Relaxed structures from a DFT study of interstitial O near the interface of amorphous HfO2 on amorphous In3GaZn2O8

They can include metastable forms and reference structures, such as a clean host or a free molecule. Learned potentials proposed many of the starting structures, and made any amorphous part.

A periodic cell (Ga20Hf80In60O321Zn40, charge -2), relaxed in HSE06:
521
Lattice="11 11 0 -11 11 0 0 0 26.6804" pbc="T T T"
O 4.338 5.786 0.324
In 1.712 9.243 0.257
O 4.34 16.777 0.327
In 1.716 20.239 0.261
O -5.971 11.034 0.533
O 5.036 11.033 0.521
O -7.523 8.287 0.719
O 3.469 8.291 0.717
Ga 0.83 4.077 0.75
Ga 0.84 15.072 0.751
O -0.491 5.399 0.924
O -0.484 16.395 0.924
In -1.367 1.827 0.951
In -1.351 12.819 0.955
O 0.395 7.794 1.117
Zn -5.939 12.892 1.104
Zn 5.073 12.888 1.103
O 0.404 18.789 1.119
O -3.969 5.309 1.433
Zn -4.101 7.4 1.422
Zn 6.903 7.397 1.413
O -3.963 16.313 1.43
O -3.577 9.671 1.463
O 7.424 9.677 1.47
O -2.149 7.357 1.567
O -2.144 18.36 1.573
In -1.392 9.398 1.792
In -1.393 20.401 1.791
O 0.604 2.59 1.913
In 4.855 9.525 1.948
O 0.699 10.223 1.893
In -9.097 11.943 1.929
In 1.918 11.945 1.912
O 0.61 13.585 1.913
O 0.697 21.217 1.894
O 1.938 5.071 1.963
In -6.15 9.524 1.958
O 1.944 16.062 1.968
In 3.657 6.535 2.101
In 3.665 17.526 2.107
Zn -3.785 11.421 2.28
Zn 7.217 11.419 2.306
In -2.104 5.282 2.362
Ga 0.727 6.466 2.396
O -7.442 13.157 2.437
O 3.568 13.159 2.439
Zn -5.066 15.138 2.434
In -2.099 16.277 2.357
Ga 0.733 17.458 2.397
O -1.767 11.412 2.483
O 9.235 11.417 2.482
O -4.552 13.294 2.507
O 6.453 13.293 2.513
Zn 5.939 15.136 2.451
O -1.824 3.218 2.775
O -5.622 7.632 2.762
O 5.377 7.633 2.753
O -1.817 14.215 2.776
O -7.892 10.413 2.923
O 3.112 10.414 2.916
Zn 3.023 3.827 3.269
O 2.111 7.37 3.257
Zn 3.027 14.822 3.285
O 2.117 18.365 3.256
O 4.605 5.045 3.436
O -5.233 10.716 3.542
O 5.762 10.714 3.546
O 4.61 16.043 3.45
O -0.51 5.992 3.658
In 1.52 9.263 3.687
O -0.506 16.987 3.659
In 1.518 20.255 3.687
O -0.756 9.105 3.883
Zn -6.796 11.846 3.852
Zn 4.196 11.842 3.859
O -0.756 20.107 3.883
In 0.005 3.351 4.007
Zn -3.231 13.446 3.968
Zn 7.768 13.455 3.982
In 0.008 14.352 4.016
O -3.103 16.639 4.242
O 0.653 1.283 4.315
O -3.108 5.637 4.251
O 0.642 12.288 4.329
In -1.07 11.118 4.537
In 9.929 11.124 4.53
In -5.239 6.589 4.681
In 5.757 6.593 4.66
In -1.772 7.398 4.688
In -1.776 18.398 4.676
O 1.848 4.006 4.753
O 1.852 15.007 4.768
O -3.73 8.114 4.864
O 7.266 8.113 4.859
O -3.001 11.689 4.943
O 7.998 11.693 4.945
In 6.615 9.95 5.323
In -4.382 9.952 5.32
O -7.536 12.312 5.514
O 3.446 12.313 5.516
O -1.196 3.685 5.64
O -1.199 14.683 5.648
O 3.815 6.92 5.658
O -9.175 9.297 5.731
O 1.822 9.313 5.733
O -3.932 14.105 5.679
O 7.065 14.111 5.694
O 3.815 17.909 5.67
Ga -2.908 4.668 5.868
Ga -2.91 15.664 5.856
In 2.595 5.272 6.222
O -6.275 9.711 6.31
O 4.721 9.719 6.31
In -9.479 12.099 6.26
In 1.505 12.094 6.273
In 2.6 16.258 6.253
O -4.687 16.528 6.347
O -4.671 5.543 6.379
Ga -7.667 8.475 6.505
Ga 3.33 8.482 6.503
O -0.377 11.011 6.55
O 10.638 11.008 6.531
O -1.089 7.907 6.563
O -1.109 18.907 6.559
Ga -6.746 11.403 6.93
Ga 4.239 11.408 6.93
Zn -5.492 14.598 6.874
Zn 5.514 14.613 6.902
Zn 0.316 9.16 7.007
In -3.374 12.434 6.955
In 7.61 12.43 6.967
Zn 0.311 20.15 6.986
O -3.578 10.371 7.2
O 7.43 10.362 7.197
O -5.434 12.577 7.394
O 5.553 12.578 7.395
O 3.834 4.264 7.481
O -2.173 5.306 7.458
O 1.012 5.513 7.479
O 3.851 15.289 7.528
O -2.193 16.305 7.453
O 1.005 16.507 7.498
In -0.419 3.961 7.671
In -0.438 14.96 7.682
O 0.85 2.235 7.914
O -8.278 11.266 7.905
O 2.712 11.267 7.915
O 0.836 13.237 7.927
Ga -1.826 7.032 7.965
Ga -1.86 18.034 7.954
O -1.912 2.294 8.061
O -1.926 13.295 8.085
Zn -4.595 6.062 8.217
O 2.791 8.115 8.221
Zn -4.638 17.049 8.175
O 2.796 19.116 8.229
In -0.711 11.558 8.606
In 10.296 11.551 8.573
O 7.524 7.558 8.732
O -3.425 7.562 8.753
O -4.667 15.076 8.8
O 6.362 15.069 8.807
O 0.462 9.747 8.894
O 0.471 20.741 8.868
Zn 1.471 6.714 8.99
Zn 1.463 17.738 8.986
In -3.973 9.643 9.078
In 7.023 9.672 9.088
O -0.591 7.009 9.329
O -0.62 17.997 9.314
Zn -5.565 12.331 9.418
Zn 5.43 12.326 9.426
Zn -8.877 12.922 9.365
Zn 2.134 12.936 9.361
In 4.306 4.456 9.536
In -8.387 9.773 9.532
In 2.591 9.767 9.547
O -5.983 10.41 9.543
O 5.006 10.396 9.552
In 4.356 15.479 9.59
In -2.954 3.356 9.744
O -1.975 10.04 9.742
O 9.037 10.011 9.74
O 7.305 12.218 9.689
O -0.955 4.222 9.779
O 5.258 6.418 9.823
O -3.705 12.275 9.765
In -2.993 14.35 9.785
O -0.983 15.222 9.795
O -5.648 6.414 9.885
O -7.014 13.449 9.881
O 3.995 13.461 9.871
O 2.661 5.617 10.223
O 2.71 16.727 10.204
Ga -0.51 8.792 10.325
Ga -0.507 19.777 10.281
O -0.576 1.158 10.523
O -0.584 12.171 10.567
O 1.377 7.987 10.695
O -8.696 11.436 10.733
O 2.329 11.457 10.746
O 1.276 19.014 10.733
Ga -1.176 5.901 10.827
Ga -1.236 16.878 10.811
In 6.99 7.063 10.976
In -3.893 7.105 11.097
In 3.763 7.154 11.139
O -4.373 9.095 11.122
O 6.629 9.086 11.15
O 1.651 13.997 11.13
O -3.034 16.251 11.138
O 1.659 2.936 11.176
O -2.96 5.269 11.175
In -7.128 7.197 11.173
In 8.51 11.563 11.25
In -2.492 11.544 11.283
O -1.773 7.675 11.436
O -1.868 18.636 11.364
O 3.571 9.136 11.515
O -7.421 9.163 11.492
Ga -5.837 10.147 11.527
Ga 5.141 10.143 11.524
In -0.385 2.988 11.568
In -0.388 14.01 11.575
O -2.492 2.687 11.742
O -2.483 13.71 11.821
Zn -10.236 11.344 11.865
Zn 0.798 11.393 11.901
In -7.451 12.919 11.924
In 3.562 12.954 11.916
O 4.091 15.123 12.012
In 2.043 15.857 11.996
O 4.039 4.062 12.117
In 2.031 4.768 12.092
O -0.108 9.672 12.056
O -0.207 20.66 12.122
O -0.123 5.103 12.164
O -5.58 11.899 12.219
O 5.422 11.899 12.193
O -0.17 16.164 12.194
O 5.449 6.741 12.548
O -5.514 6.764 12.579
In 1.39 8.293 12.784
In 1.273 19.235 12.821
Zn -2.946 4.19 12.899
Zn -3.021 15.228 12.921
O 8.064 10.733 13.04
O 2.704 6.58 13.109
O -2.944 10.675 13.055
O 2.724 17.657 13.107
In -1.857 19.777 13.128
O -0.18 1.489 13.159
O -0.113 12.562 13.22
Ga 4.918 5.122 13.304
Ga 4.989 16.105 13.252
In -1.639 8.814 13.38
O -8.383 11.955 13.546
O 5.137 9.885 13.638
O 2.603 12.081 13.568
O -0.152 7.257 13.728
O -5.767 9.858 13.655
O -4.691 15.059 13.815
O 1.51 15.11 13.836
O 6.387 15.068 13.769
O -0.318 18.393 13.891
O 1.301 3.87 13.952
Zn -5.047 8.077 14.01
Zn 5.81 8.084 13.951
O -3.203 7.69 14.075
O 7.672 8.002 14.228
Hf -4.599 11.446 14.183
Hf 6.346 11.4 14.208
Zn -7.599 10.319 14.308
O -1.824 4.543 14.433
Hf -0.001 5.453 14.4
Zn 3.347 10.409 14.368
O -2.107 16.005 14.433
Hf -0.058 16.396 14.43
Zn -1.133 11.534 14.601
Hf 1.201 1.969 14.687
O 2.202 8.793 14.695
Zn 9.757 11.731 14.704
Hf 1.254 13.272 14.675
O 2.218 19.747 14.673
O -0.515 9.711 14.943
O 4.342 16.3 14.994
O 4.317 5.346 15.058
O -5.788 12.92 15.131
O 5.208 12.921 15.072
O -2.885 11.763 15.315
O -0.374 14.423 15.302
Hf 3.145 17.975 15.334
Hf 3.121 7.036 15.442
O -10.51 10.939 15.402
O 8.048 11.406 15.428
Zn -2.737 17.724 15.469
Zn -2.696 6.674 15.57
O -0.544 2.431 15.657
O -6.102 7.982 15.667
O 4.893 8 15.677
O 1.493 5.876 15.836
Hf -5.216 14.906 15.794
Hf 5.833 14.876 15.751
O 1.483 16.923 15.846
O 0.427 11.887 15.928
O 5.764 10.744 16.147
O -5.019 10.752 16.166
O 2.905 10.828 16.248
O -8.534 13.312 16.237
O 2.581 13.604 16.2
O -0.984 5.913 16.261
O -7.83 10.679 16.269
O -4.04 5.423 16.394
Hf 0.908 10.04 16.423
O 7.498 13.785 16.373
O -4.008 16.425 16.431
O -1.01 17.019 16.356
Hf -1.74 3.845 16.455
O -3.57 13.88 16.482
Hf -1.884 15.075 16.479
Hf -9.604 9.723 16.667
Hf 4.271 12.214 16.807
Hf -6.65 12.189 16.851
O -3.365 7.914 17.064
O 7.643 7.917 17.09
Hf -5.172 8.927 17.198
Hf 5.829 8.944 17.195
Hf -3.207 11.937 17.264
Hf 7.779 11.928 17.338
O 2.524 18.833 17.291
O 2.618 7.574 17.394
O -0.188 8.255 17.435
O -6.4 14.403 17.355
O 4.782 14.376 17.368
O -0.169 19.325 17.396
O 0.149 4.087 17.61
O -1.509 10.641 17.608
Hf 0.683 6.413 17.664
O 9.469 10.688 17.682
O 0.083 15.125 17.69
Hf 0.632 17.43 17.654
Hf 2.031 3.289 17.909
Hf 1.947 14.326 17.923
O -1.74 2.077 18.243
O -2.373 4.63 18.239
O -1.731 13.064 18.198
Hf -1.953 8.773 18.331
O 5.922 12.241 18.31
O -5.049 12.276 18.313
O -2.396 15.685 18.325
Hf -1.953 19.806 18.329
Hf -3.932 5.993 18.358
O -5.688 7.381 18.43
O 5.332 7.402 18.441
Hf -3.952 17.072 18.377
O -6.489 9.897 18.519
O 4.471 9.877 18.503
O -3.761 10.022 18.527
O 7.22 10.031 18.508
O -9.688 10.675 18.47
O 1.185 10.656 18.464
O 3.33 12.896 18.638
O -7.628 12.859 18.682
O 2.182 16.168 18.728
O 2.179 5.111 18.781
O 0.914 2.127 19.148
Hf -0.5 0.555 19.227
Hf -0.539 11.54 19.212
O 0.881 13.116 19.164
Hf 3.556 8.116 19.294
O -5.049 15.823 19.337
Hf -0.936 3.67 19.442
Hf -7.384 8.141 19.364
Hf -5.764 14.001 19.438
Hf 5.233 13.974 19.422
O 5.992 15.8 19.393
O -0.318 5.843 19.524
O -2.656 7.161 19.495
Hf -0.97 14.661 19.459
O -0.316 16.905 19.542
O -2.657 18.215 19.525
O 1.457 7.687 19.752
O 1.505 18.721 19.758
O -1.037 9.483 20.015
Hf -5.086 10.702 20.02
Hf 5.886 10.697 20.021
Hf 2.457 11.65 20.025
O -0.968 20.487 19.994
Hf -8.491 11.667 20.094
O 6.817 13.404 20.497
O -4.174 13.458 20.509
Hf 1.522 5.763 20.65
Hf 1.525 16.781 20.638
O -1.162 1.921 20.703
O 3.611 6.585 20.654
O -8.272 9.703 20.739
O 2.699 9.688 20.692
O -6.474 12.035 20.731
O 4.49 12.035 20.689
O -1.189 12.932 20.709
O 3.627 17.572 20.656
O -2.273 4.477 20.758
O -2.262 15.502 20.799
O -5.912 9.04 20.906
O 5.091 9.06 20.922
O -10.348 11.177 21.008
O 0.623 11.17 20.999
O 0.49 14.988 21.037
O 0.477 3.978 21.069
Hf -1.704 6.33 21.139
O 4.288 14.679 21.143
Hf -1.695 17.356 21.145
Hf 0.691 9.065 21.166
O -6.7 14.685 21.155
Hf 0.712 20.072 21.192
O -3.683 10.66 21.399
O 7.337 10.65 21.363
O -8.693 12.918 21.724
O 2.294 12.897 21.688
O 0.091 6.97 21.9
O 0.109 17.99 21.908
Hf -3.534 14.493 22.005
Hf 7.458 14.468 21.974
Hf 0.323 2.136 22.072
O -2.969 7.607 22.091
Hf 0.322 13.131 22.052
O -2.957 18.621 22.114
Hf 4.388 5.503 22.209
Hf 4.394 16.478 22.208
O -4.592 5.2 22.393
O -4.593 16.223 22.394
O 2.262 5.636 22.547
O 2.262 16.639 22.538
Hf -7.083 9.136 22.583
Hf 3.898 9.135 22.551
Hf -2.786 9.52 22.65
Hf 4.132 13.133 22.623
Hf 8.202 9.538 22.658
Hf -6.847 13.15 22.652
O 1.95 8.564 22.801
O -0.777 9.397 22.801
O 1.974 19.564 22.826
O -0.781 20.413 22.799
O -2.144 5.381 23.092
O -6.794 11.032 23.123
O 4.203 11.027 23.103
O -2.144 16.387 23.116
O -2.131 2.623 23.271
O -6.192 7.369 23.272
O 4.781 7.375 23.271
O 6.177 13.347 23.252
O -4.814 13.359 23.274
O -2.124 13.623 23.287
O 4.042 4.058 23.634
O 4.032 15.042 23.627
O 0.606 0.672 23.727
O 0.596 11.675 23.715
O 0.41 3.236 23.819
Hf -3.742 6.588 23.794
Hf 1.344 6.878 23.814
O 0.415 14.238 23.804
Hf -3.734 17.599 23.807
Hf 1.35 17.87 23.818
O -2.386 10.912 24.249
O 8.613 10.924 24.25
O -3.712 8.649 24.259
O 7.275 8.661 24.269
Hf -1.288 4.213 24.538
O 3.196 12.816 24.54
Hf -1.278 15.207 24.544
O -7.79 12.828 24.563
Hf -0.488 10.25 24.678
Hf -3.463 12.706 24.679
Hf 7.524 12.711 24.669
Hf -0.491 21.254 24.686
O -7.248 9.203 24.85
O 3.733 9.208 24.843
O -0.069 5.913 24.908
O 6.133 11.196 24.937
O -0.065 16.913 24.914
O -5.245 5.799 25.003
O 5.757 5.816 25.005
O -4.863 11.196 24.951
O 2.813 17.311 25.046
O 2.803 6.318 25.051
O 0.59 8.511 25.237
Hf 4.125 11.117 25.246
Hf 1.168 12.906 25.245
O 0.587 19.512 25.24
Hf 1.168 1.906 25.26
Hf -6.873 11.119 25.262
O -2.961 3.511 25.485
O -2.596 6.262 25.491
O -2.956 14.511 25.495
O -2.598 17.279 25.508
Hf 3.85 4.353 25.597
Hf -6.508 7.395 25.586
Hf 4.485 7.406 25.579
Hf 3.859 15.343 25.591
Hf -3.694 9.891 26.066
Hf 7.296 9.903 26.073
O -0.158 0.583 26.192
O -0.407 3.134 26.212
O -1.695 9.155 26.216
O -0.151 11.579 26.185
O -0.398 14.129 26.21
O -1.699 20.16 26.22
O 2.162 3.52 26.274
Zn -4.232 4.699 26.308
O 2.17 14.514 26.27
Zn -4.234 15.701 26.303
Hf -0.977 7.111 26.358
O -5.734 14.206 26.409
O 5.271 14.189 26.394
Hf -0.972 18.114 26.363
O -4.951 8.307 26.55
O -8.627 11.293 26.503
O 2.378 11.298 26.498
O 6.035 8.319 26.56
O -3.042 11.966 26.634
O 7.947 11.971 26.627
